Relaxed surfaces of LaAg2GaGe (P4/nmm)

Miller indices refer to the conventional cell with roughly a = 4.4 Å, c = 11.1 Å. A slab's termination, or an adsorbate's site, needn't be the most stable one. Unless it was free, the lattice is the bulk crystal's, which may come from another functional.

A (112) slab (16 Ag, 8 Ga, 8 Ge and 8 La atoms), relaxed in r2SCAN:
40
Lattice="6.1879 0 0 0 12.6168 0 0 0 25.0212" pbc="T T F"
Ge 0 11.74 7.926
Ag 0 5.012 8.097
Ga 1.843 3.261 8.434
Ga 4.345 3.261 8.434
La 3.094 0.076 8.457
La 3.094 6.543 8.624
Ag 1.486 9.679 8.568
Ag 4.702 9.679 8.568
Ag 0 1.454 8.855
Ge 0 7.465 8.858
Ge 3.094 10.296 10.604
Ag 3.094 3.953 10.715
Ga 1.52 1.913 10.958
Ga 4.668 1.913 10.958
Ag 1.489 8.162 11.053
Ag 4.699 8.162 11.053
La 0 11.341 11.191
La 0 5.07 11.307
Ge 3.094 6.165 11.814
Ag 3.094 12.599 11.872
Ag 0 2.012 13.149
Ge 0 8.446 13.207
La 3.094 9.542 13.714
La 3.094 3.271 13.83
Ag 1.605 6.45 13.969
Ag 4.583 6.45 13.969
Ga 1.574 0.082 14.064
Ga 4.613 0.082 14.064
Ag 0 10.659 14.306
Ge 0 4.315 14.417
Ag 3.094 0.541 16.166
Ge 3.094 7.147 16.163
La 0 8.069 16.397
Ag 1.608 4.932 16.453
Ag 4.58 4.932 16.453
La 0 1.919 16.564
Ga 1.251 11.351 16.587
Ga 4.937 11.351 16.587
Ag 3.094 9.6 16.924
Ge 3.094 2.871 17.096

A (001) slab (4 Ag, 2 Ga, 2 Ge and 2 La atoms), relaxed in r2SCAN with the first 5 atoms held:
10
Lattice="4.3755 0 0 0 4.3755 0 0 0 25.2529" pbc="T T F"
Ag 3.282 3.282 10.683
La 1.094 1.094 12.065
Ge 3.282 3.282 13.216
Ag 3.282 1.094 14.749
Ag 1.094 3.282 14.749
Ag 1.094 1.094 7.753
Ga 3.282 1.094 9.173
Ga 1.094 3.282 9.173
Ge 1.094 1.094 16.527
La 3.282 3.282 17.098

A (103) slab (16 Ag, 8 Ga, 8 Ge and 8 La atoms), relaxed in r2SCAN:
40
Lattice="4.3755 0 0 0 17.123 0 0 0 25.4737" pbc="T T F"
Ga 3.282 6.075 7.982
Ag 3.282 3.42 8.182
Ge 1.094 11.832 8.157
Ag 1.094 14.492 8.16
La 1.094 0.887 8.697
La 3.282 9.687 8.683
Ge 3.282 15.752 8.728
Ag 1.094 7.136 8.79
Ga 1.094 4.512 8.972
Ag 3.282 12.984 9.166
Ga 3.282 2.556 10.625
Ge 1.094 8.638 10.84
Ag 1.094 11.319 10.751
Ag 3.282 17.054 10.941
La 3.282 6.219 11.389
La 1.094 14.636 11.369
Ag 1.094 3.612 11.526
Ge 3.282 12.288 11.909
Ga 1.094 0.98 12.018
Ag 3.282 9.595 12.071
Ag 1.094 7.88 13.403
Ga 3.282 16.494 13.456
Ge 1.094 5.187 13.564
Ag 3.282 13.863 13.947
La 3.282 2.839 14.104
La 1.094 11.256 14.085
Ag 1.094 0.421 14.533
Ge 3.282 8.837 14.634
Ag 3.282 6.156 14.723
Ga 1.094 14.919 14.849
Ag 1.094 4.491 16.308
Ga 3.282 12.962 16.502
Ge 1.094 1.723 16.746
Ag 3.282 10.339 16.683
La 1.094 7.788 16.791
La 3.282 16.588 16.777
Ag 3.282 2.983 17.313
Ge 3.282 5.643 17.317
Ag 1.094 14.055 17.292
Ga 1.094 11.399 17.492

A (111) slab (32 Ag, 16 Ga, 16 Ge and 16 La atoms), relaxed in r2SCAN:
80
Lattice="6.1879 0 0 0 22.8443 0 0 0 27.5531" pbc="T T F"
Ag 1.601 21.751 7.906
Ag 4.587 21.751 7.906
Ag 3.094 17.125 8.405
Ge 3.094 19.732 8.619
Ag 0 6.214 8.674
La 0 18.853 8.654
La 3.094 8.132 8.945
Ge 0 8.718 9.154
Ga 1.258 15.513 9.251
Ga 4.93 15.513 9.251
Ge 0 0.287 9.376
Ga 1.842 4.583 9.357
Ga 4.346 4.583 9.357
Ge 3.094 11.285 9.755
Ag 0 2.803 9.873
La 0 12.352 9.946
La 3.094 1.44 10.001
Ag 3.094 13.803 10.051
Ag 1.573 21.174 10.678
Ag 4.615 21.174 10.678
Ag 1.478 9.745 11.163
Ag 4.71 9.745 11.163
Ag 0 16.859 11.246
La 3.094 18.113 11.404
Ag 3.094 5.491 11.549
Ge 0 19.287 11.741
La 0 6.779 11.803
Ga 1.386 3.616 12.049
Ga 4.802 3.616 12.049
Ga 1.612 14.951 11.953
Ga 4.576 14.951 11.953
Ge 3.094 7.889 12.159
Ge 3.094 22.375 12.555
La 0 0.543 12.726
Ge 0 10.994 12.964
La 3.094 11.993 13.084
Ag 3.094 2.052 13.316
Ag 0 13.535 13.492
Ag 1.599 20.323 13.545
Ag 4.588 20.323 13.545
Ag 1.494 8.915 14.009
Ag 4.693 8.915 14.009
Ag 3.094 15.703 14.061
Ag 0 4.342 14.237
La 0 17.245 14.47
Ge 3.094 18.244 14.589
La 3.094 5.851 14.827
Ge 0 6.863 14.998
Ge 0 21.349 15.394
Ga 1.708 2.778 15.504
Ga 4.48 2.778 15.504
Ga 1.482 14.287 15.601
Ga 4.706 14.287 15.601
Ge 3.094 9.951 15.812
La 3.094 22.459 15.75
Ag 0 0.903 16.005
La 0 11.125 16.149
Ag 3.094 12.379 16.308
Ag 1.616 19.493 16.39
Ag 4.572 19.493 16.39
Ag 1.521 8.064 16.875
Ag 4.667 8.064 16.875
Ag 0 15.435 17.502
La 0 4.953 17.552
La 3.094 16.886 17.607
Ag 3.094 3.591 17.68
Ge 0 17.953 17.798
Ga 1.252 1.811 18.196
Ga 4.936 1.811 18.196
Ge 3.094 6.107 18.177
Ga 1.836 13.725 18.303
Ga 4.352 13.725 18.303
Ge 3.094 20.52 18.399
La 0 21.106 18.608
Ag 3.094 0.18 18.879
Ge 0 9.506 18.934
La 3.094 10.385 18.899
Ag 0 12.113 19.148
Ag 1.493 7.487 19.647
Ag 4.695 7.487 19.647
